Relaxed structures from a DFT study of the Si adatom on Ru/Si-terminated Pnma Ru2Si(010)

They can include metastable forms and reference structures, such as a clean host or a free molecule. Learned potentials proposed many of the starting structures, and made any amorphous part.

A slab (Ru80Si41), relaxed in r2SCAN with the first 48 atoms held:
121
Lattice="10.5297 -7.3918 0 10.5297 7.3918 0 0 0 23" pbc="T T F"
Si 6.32 -4.418 6.5
Si 11.585 -4.418 6.5
Ru 8.776 -4.179 6.5
Ru 14.041 -4.179 6.5
Ru 5.338 -2.126 6.5
Ru 10.603 -2.126 6.5
Ru 15.868 -2.126 6.5
Ru 2.706 -1.57 6.5
Ru 7.971 -1.57 6.5
Ru 13.236 -1.57 6.5
Ru 18.501 -1.57 6.5
Ru 0.879 0.483 6.5
Ru 6.144 0.483 6.5
Ru 11.409 0.483 6.5
Ru 16.673 0.483 6.5
Si 3.688 0.722 6.5
Si 8.952 0.722 6.5
Si 14.217 0.722 6.5
Si 19.482 0.722 6.5
Si 6.32 2.974 6.5
Si 11.585 2.974 6.5
Ru 8.776 3.213 6.5
Ru 14.041 3.213 6.5
Ru 10.603 5.266 6.5
Ru 10.456 -5.266 8.503
Ru 7.019 -3.213 8.503
Ru 12.283 -3.213 8.503
Si 9.475 -2.974 8.503
Si 14.74 -2.974 8.503
Si 1.577 -0.722 8.503
Si 6.842 -0.722 8.503
Si 12.107 -0.722 8.503
Si 17.372 -0.722 8.503
Ru 4.386 -0.483 8.503
Ru 9.651 -0.483 8.503
Ru 14.916 -0.483 8.503
Ru 20.181 -0.483 8.503
Ru 2.559 1.57 8.503
Ru 7.824 1.57 8.503
Ru 13.088 1.57 8.503
Ru 18.353 1.57 8.503
Ru 5.191 2.126 8.503
Ru 10.456 2.126 8.503
Ru 15.721 2.126 8.503
Ru 7.019 4.179 8.503
Ru 12.283 4.179 8.503
Si 9.475 4.418 8.503
Si 14.74 4.418 8.503
Si 6.308 -4.407 10.503
Si 11.575 -4.399 10.518
Ru 8.758 -4.187 10.486
Ru 14.021 -4.185 10.495
Ru 5.333 -2.129 10.509
Ru 10.595 -2.132 10.516
Ru 15.868 -2.128 10.506
Ru 2.702 -1.568 10.516
Ru 7.963 -1.563 10.513
Ru 13.232 -1.559 10.528
Ru 18.499 -1.564 10.512
Ru 0.865 0.497 10.492
Ru 6.122 0.493 10.49
Ru 11.394 0.487 10.502
Ru 16.658 0.495 10.492
Si 3.671 0.714 10.508
Si 8.948 0.707 10.509
Si 14.203 0.709 10.509
Si 19.476 0.714 10.502
Si 6.309 2.985 10.501
Si 11.577 2.983 10.502
Ru 8.762 3.2 10.488
Ru 14.023 3.194 10.496
Ru 10.6 5.26 10.518
Ru 10.451 -5.286 12.47
Ru 7.016 -3.185 12.517
Ru 12.288 -3.182 12.543
Si 9.435 -3.042 12.519
Si 14.705 -3.026 12.512
Si 1.552 -0.654 12.519
Si 6.81 -0.648 12.526
Si 17.371 -0.647 12.524
Ru 4.391 -0.499 12.525
Ru 9.651 -0.52 12.532
Ru 14.959 -0.496 12.523
Ru 20.189 -0.5 12.523
Ru 2.56 1.592 12.477
Ru 7.817 1.596 12.458
Ru 13.089 1.571 12.489
Ru 18.358 1.594 12.46
Ru 5.192 2.114 12.461
Ru 10.451 2.113 12.455
Ru 15.726 2.117 12.471
Ru 7.028 4.2 12.517
Ru 12.292 4.191 12.527
Si 9.445 4.355 12.524
Si 14.712 4.358 12.514
Si 12.06 -0.669 12.568
Ru 5.287 -2.101 14.408
Ru 15.855 -2.104 14.393
Ru 2.658 -1.582 14.411
Ru 7.908 -1.597 14.416
Ru 18.473 -1.589 14.408
Ru 10.565 5.284 14.407
Si 6.285 -4.289 14.519
Ru 8.787 -4.3 14.507
Si 11.547 -4.328 14.505
Ru 14.113 -4.32 14.505
Ru 10.534 -2.134 14.528
Ru 13.263 -1.563 14.471
Ru 0.912 0.612 14.513
Si 3.648 0.613 14.52
Ru 6.169 0.633 14.514
Si 8.871 0.615 14.495
Ru 11.387 0.647 14.542
Ru 16.747 0.643 14.52
Si 19.448 0.623 14.513
Si 14.254 0.654 14.496
Si 6.294 3.082 14.51
Ru 8.813 3.072 14.51
Si 11.552 3.095 14.525
Ru 14.084 3.102 14.512
Si 11.798 -1.009 16.175

A slab (Ru80Si41), relaxed in r2SCAN with the first 48 atoms held:
121
Lattice="10.5297 -7.3918 0 10.5297 7.3918 0 0 0 23" pbc="T T F"
Si 6.32 -4.418 6.5
Si 11.585 -4.418 6.5
Ru 8.776 -4.179 6.5
Ru 14.041 -4.179 6.5
Ru 5.338 -2.126 6.5
Ru 10.603 -2.126 6.5
Ru 15.868 -2.126 6.5
Ru 2.706 -1.57 6.5
Ru 7.971 -1.57 6.5
Ru 13.236 -1.57 6.5
Ru 18.501 -1.57 6.5
Ru 0.879 0.483 6.5
Ru 6.144 0.483 6.5
Ru 11.409 0.483 6.5
Ru 16.673 0.483 6.5
Si 3.688 0.722 6.5
Si 8.952 0.722 6.5
Si 14.217 0.722 6.5
Si 19.482 0.722 6.5
Si 6.32 2.974 6.5
Si 11.585 2.974 6.5
Ru 8.776 3.213 6.5
Ru 14.041 3.213 6.5
Ru 10.603 5.266 6.5
Ru 10.456 -5.266 8.503
Ru 7.019 -3.213 8.503
Ru 12.283 -3.213 8.503
Si 9.475 -2.974 8.503
Si 14.74 -2.974 8.503
Si 1.577 -0.722 8.503
Si 6.842 -0.722 8.503
Si 12.107 -0.722 8.503
Si 17.372 -0.722 8.503
Ru 4.386 -0.483 8.503
Ru 9.651 -0.483 8.503
Ru 14.916 -0.483 8.503
Ru 20.181 -0.483 8.503
Ru 2.559 1.57 8.503
Ru 7.824 1.57 8.503
Ru 13.088 1.57 8.503
Ru 18.353 1.57 8.503
Ru 5.191 2.126 8.503
Ru 10.456 2.126 8.503
Ru 15.721 2.126 8.503
Ru 7.019 4.179 8.503
Ru 12.283 4.179 8.503
Si 9.475 4.418 8.503
Si 14.74 4.418 8.503
Si 6.34 -4.418 10.507
Ru 8.776 -4.173 10.489
Ru 14.038 -4.188 10.502
Ru 5.337 -2.149 10.505
Ru 15.872 -2.11 10.505
Ru 2.701 -1.583 10.512
Ru 7.959 -1.57 10.511
Ru 13.246 -1.559 10.522
Ru 18.503 -1.554 10.506
Ru 0.868 0.496 10.484
Ru 6.12 0.47 10.485
Ru 11.389 0.515 10.478
Ru 16.646 0.512 10.498
Si 3.671 0.698 10.499
Si 8.943 0.707 10.507
Si 14.184 0.71 10.518
Si 19.489 0.728 10.481
Si 6.302 2.993 10.49
Si 11.585 2.982 10.489
Ru 8.739 3.217 10.487
Ru 14.022 3.163 10.516
Ru 10.599 5.263 10.506
Si 11.627 -4.36 10.566
Ru 10.607 -2.128 10.572
Si 11.93 -0.693 12.44
Ru 2.582 1.58 12.449
Ru 7.8 1.599 12.434
Ru 18.391 1.594 12.437
Ru 5.211 2.076 12.427
Ru 10.423 2.108 12.44
Ru 10.49 -5.258 12.46
Ru 7.018 -3.192 12.526
Si 14.824 -3.089 12.514
Si 1.565 -0.661 12.507
Si 6.8 -0.655 12.543
Si 17.379 -0.651 12.5
Ru 4.367 -0.532 12.524
Ru 14.968 -0.501 12.514
Ru 20.2 -0.483 12.502
Ru 15.744 2.109 12.522
Ru 6.978 4.215 12.535
Ru 12.258 4.164 12.507
Si 9.415 4.362 12.511
Si 14.713 4.354 12.497
Si 9.433 -3.044 12.583
Ru 9.559 -0.504 12.561
Ru 13.086 1.53 12.583
Ru 12.433 -3.109 12.702
Ru 5.288 -2.099 14.433
Ru 2.576 -1.66 14.429
Ru 7.908 -1.641 14.433
Ru 18.458 -1.641 14.394
Ru 10.51 5.322 14.4
Ru 8.783 -4.407 14.534
Si 11.459 -4.389 14.526
Si 6.303 -4.286 14.544
Ru 10.553 -2.139 14.502
Ru 15.64 -2.111 14.481
Ru 13.001 -0.68 14.455
Ru 0.941 0.61 14.518
Ru 17.007 0.636 14.539
Ru 6.151 0.67 14.521
Si 14.668 0.943 14.508
Ru 8.771 3.05 14.487
Si 6.193 3.126 14.527
Si 11.46 3.143 14.544
Ru 14.031 3.24 14.504
Ru 14.178 -4.713 14.554
Si 19.538 0.539 14.551
Si 8.676 0.594 14.585
Ru 11.037 0.801 14.551
Si 3.707 0.321 14.674
Si 13.268 -2.753 15.264

A slab (Ru80Si41), relaxed in r2SCAN with the first 48 atoms held:
121
Lattice="10.5297 -7.3918 0 10.5297 7.3918 0 0 0 23" pbc="T T F"
Si 6.32 -4.418 6.5
Si 11.585 -4.418 6.5
Ru 8.776 -4.179 6.5
Ru 14.041 -4.179 6.5
Ru 5.338 -2.126 6.5
Ru 10.603 -2.126 6.5
Ru 15.868 -2.126 6.5
Ru 2.706 -1.57 6.5
Ru 7.971 -1.57 6.5
Ru 13.236 -1.57 6.5
Ru 18.501 -1.57 6.5
Ru 0.879 0.483 6.5
Ru 6.144 0.483 6.5
Ru 11.409 0.483 6.5
Ru 16.673 0.483 6.5
Si 3.688 0.722 6.5
Si 8.952 0.722 6.5
Si 14.217 0.722 6.5
Si 19.482 0.722 6.5
Si 6.32 2.974 6.5
Si 11.585 2.974 6.5
Ru 8.776 3.213 6.5
Ru 14.041 3.213 6.5
Ru 10.603 5.266 6.5
Ru 10.456 -5.266 8.503
Ru 7.019 -3.213 8.503
Ru 12.283 -3.213 8.503
Si 9.475 -2.974 8.503
Si 14.74 -2.974 8.503
Si 1.577 -0.722 8.503
Si 6.842 -0.722 8.503
Si 12.107 -0.722 8.503
Si 17.372 -0.722 8.503
Ru 4.386 -0.483 8.503
Ru 9.651 -0.483 8.503
Ru 14.916 -0.483 8.503
Ru 20.181 -0.483 8.503
Ru 2.559 1.57 8.503
Ru 7.824 1.57 8.503
Ru 13.088 1.57 8.503
Ru 18.353 1.57 8.503
Ru 5.191 2.126 8.503
Ru 10.456 2.126 8.503
Ru 15.721 2.126 8.503
Ru 7.019 4.179 8.503
Ru 12.283 4.179 8.503
Si 9.475 4.418 8.503
Si 14.74 4.418 8.503
Si 6.313 -4.414 10.498
Si 11.604 -4.405 10.498
Ru 14.035 -4.253 10.541
Ru 8.756 -4.166 10.49
Ru 15.861 -2.154 10.507
Ru 5.334 -2.137 10.498
Ru 10.61 -2.129 10.519
Ru 2.693 -1.57 10.471
Ru 13.237 -1.587 10.521
Ru 18.473 -1.571 10.491
Ru 7.968 -1.538 10.521
Ru 0.874 0.5 10.518
Ru 6.097 0.503 10.516
Ru 11.428 0.505 10.489
Ru 16.643 0.477 10.491
Si 3.629 0.73 10.496
Si 8.988 0.73 10.482
Si 14.194 0.705 10.503
Si 19.478 0.734 10.485
Si 6.327 2.956 10.518
Si 11.605 3.034 10.545
Ru 8.771 3.213 10.48
Ru 14.042 3.216 10.494
Ru 10.586 5.273 10.535
Ru 10.437 -5.285 12.444
Ru 4.342 -0.583 12.396
Ru 7.875 1.569 12.438
Ru 18.317 1.612 12.428
Ru 7.019 -3.168 12.519
Ru 12.307 -3.247 12.546
Si 14.751 -3.053 12.506
Si 9.459 -3.024 12.526
Si 12.117 -0.668 12.512
Si 17.331 -0.653 12.549
Si 6.796 -0.646 12.549
Ru 9.709 -0.482 12.503
Ru 14.909 -0.506 12.522
Ru 20.032 -0.501 12.501
Ru 13.105 1.614 12.46
Ru 10.495 2.137 12.468
Ru 15.732 2.102 12.458
Ru 7.025 4.179 12.519
Si 9.438 4.348 12.539
Si 1.37 -0.696 12.563
Ru 5.218 2.086 12.592
Ru 12.39 4.277 12.57
Si 14.783 4.307 12.58
Ru 2.56 1.457 12.666
Ru 10.619 -2.073 14.415
Ru 15.835 -2.104 14.424
Ru 5.358 -1.904 14.398
Ru 18.421 -1.669 14.435
Ru 8.053 -1.641 14.382
Ru 13.227 -1.598 14.402
Ru 10.551 5.327 14.388
Ru 8.803 -4.344 14.482
Si 11.474 -4.313 14.533
Si 6.217 -4.187 14.527
Ru 2.682 -1 14.482
Ru 11.542 0.646 14.522
Si 14.167 0.616 14.522
Si 4.372 0.711 14.463
Ru 16.664 0.714 14.524
Ru 8.836 3.026 14.505
Ru 14.129 3.03 14.543
Si 11.575 3.12 14.479
Ru 10.909 -6.701 14.561
Ru 14.061 -4.234 14.596
Si 9.125 0.56 14.574
Si 19.095 0.581 14.567
Ru 6.689 0.695 14.633
Si 6.367 3.128 14.582
Si 2.367 1.257 15.527

A slab (Ru80Si41), relaxed in r2SCAN with the first 48 atoms held:
121
Lattice="10.5297 -7.3918 0 10.5297 7.3918 0 0 0 23" pbc="T T F"
Si 6.32 -4.418 6.5
Si 11.585 -4.418 6.5
Ru 8.776 -4.179 6.5
Ru 14.041 -4.179 6.5
Ru 5.338 -2.126 6.5
Ru 10.603 -2.126 6.5
Ru 15.868 -2.126 6.5
Ru 2.706 -1.57 6.5
Ru 7.971 -1.57 6.5
Ru 13.236 -1.57 6.5
Ru 18.501 -1.57 6.5
Ru 0.879 0.483 6.5
Ru 6.144 0.483 6.5
Ru 11.409 0.483 6.5
Ru 16.673 0.483 6.5
Si 3.688 0.722 6.5
Si 8.952 0.722 6.5
Si 14.217 0.722 6.5
Si 19.482 0.722 6.5
Si 6.32 2.974 6.5
Si 11.585 2.974 6.5
Ru 8.776 3.213 6.5
Ru 14.041 3.213 6.5
Ru 10.603 5.266 6.5
Ru 10.456 -5.266 8.503
Ru 7.019 -3.213 8.503
Ru 12.283 -3.213 8.503
Si 9.475 -2.974 8.503
Si 14.74 -2.974 8.503
Si 1.577 -0.722 8.503
Si 6.842 -0.722 8.503
Si 12.107 -0.722 8.503
Si 17.372 -0.722 8.503
Ru 4.386 -0.483 8.503
Ru 9.651 -0.483 8.503
Ru 14.916 -0.483 8.503
Ru 20.181 -0.483 8.503
Ru 2.559 1.57 8.503
Ru 7.824 1.57 8.503
Ru 13.088 1.57 8.503
Ru 18.353 1.57 8.503
Ru 5.191 2.126 8.503
Ru 10.456 2.126 8.503
Ru 15.721 2.126 8.503
Ru 7.019 4.179 8.503
Ru 12.283 4.179 8.503
Si 9.475 4.418 8.503
Si 14.74 4.418 8.503
Si 6.308 -4.407 10.503
Si 11.575 -4.399 10.518
Ru 8.758 -4.187 10.487
Ru 14.021 -4.184 10.495
Ru 5.333 -2.129 10.508
Ru 10.595 -2.132 10.516
Ru 15.869 -2.128 10.506
Ru 2.702 -1.567 10.516
Ru 7.963 -1.563 10.514
Ru 13.232 -1.559 10.528
Ru 18.499 -1.564 10.512
Ru 0.865 0.497 10.492
Ru 6.123 0.493 10.49
Ru 11.394 0.487 10.502
Ru 16.658 0.495 10.492
Si 3.671 0.714 10.507
Si 8.948 0.707 10.51
Si 14.204 0.709 10.509
Si 19.476 0.714 10.502
Si 6.309 2.985 10.501
Si 11.577 2.982 10.502
Ru 8.762 3.2 10.488
Ru 14.023 3.194 10.496
Ru 10.6 5.26 10.518
Ru 10.451 -5.286 12.47
Ru 7.015 -3.185 12.518
Ru 12.288 -3.182 12.543
Si 9.434 -3.042 12.519
Si 14.705 -3.026 12.513
Si 1.552 -0.654 12.519
Si 6.81 -0.648 12.526
Si 17.371 -0.647 12.524
Ru 4.391 -0.499 12.525
Ru 9.651 -0.52 12.532
Ru 14.96 -0.495 12.523
Ru 20.188 -0.5 12.524
Ru 2.56 1.592 12.476
Ru 7.817 1.596 12.459
Ru 13.089 1.571 12.488
Ru 18.358 1.594 12.46
Ru 5.192 2.115 12.462
Ru 10.451 2.113 12.455
Ru 15.726 2.117 12.471
Ru 7.029 4.201 12.517
Ru 12.292 4.191 12.527
Si 9.446 4.355 12.524
Si 14.712 4.358 12.514
Si 12.061 -0.669 12.568
Ru 5.287 -2.1 14.408
Ru 15.856 -2.104 14.393
Ru 2.659 -1.583 14.411
Ru 7.909 -1.595 14.415
Ru 18.473 -1.588 14.409
Ru 10.566 5.285 14.407
Si 6.285 -4.289 14.519
Ru 8.786 -4.299 14.507
Si 11.545 -4.327 14.506
Ru 14.111 -4.321 14.504
Ru 10.534 -2.134 14.528
Ru 13.264 -1.564 14.471
Ru 0.912 0.613 14.513
Si 3.649 0.613 14.52
Ru 6.169 0.633 14.515
Si 8.873 0.617 14.495
Ru 11.389 0.647 14.542
Ru 16.746 0.643 14.52
Si 19.448 0.624 14.513
Si 14.254 0.653 14.496
Si 6.295 3.082 14.51
Ru 8.815 3.073 14.511
Si 11.551 3.095 14.526
Ru 14.084 3.101 14.511
Si 11.798 -1.009 16.175
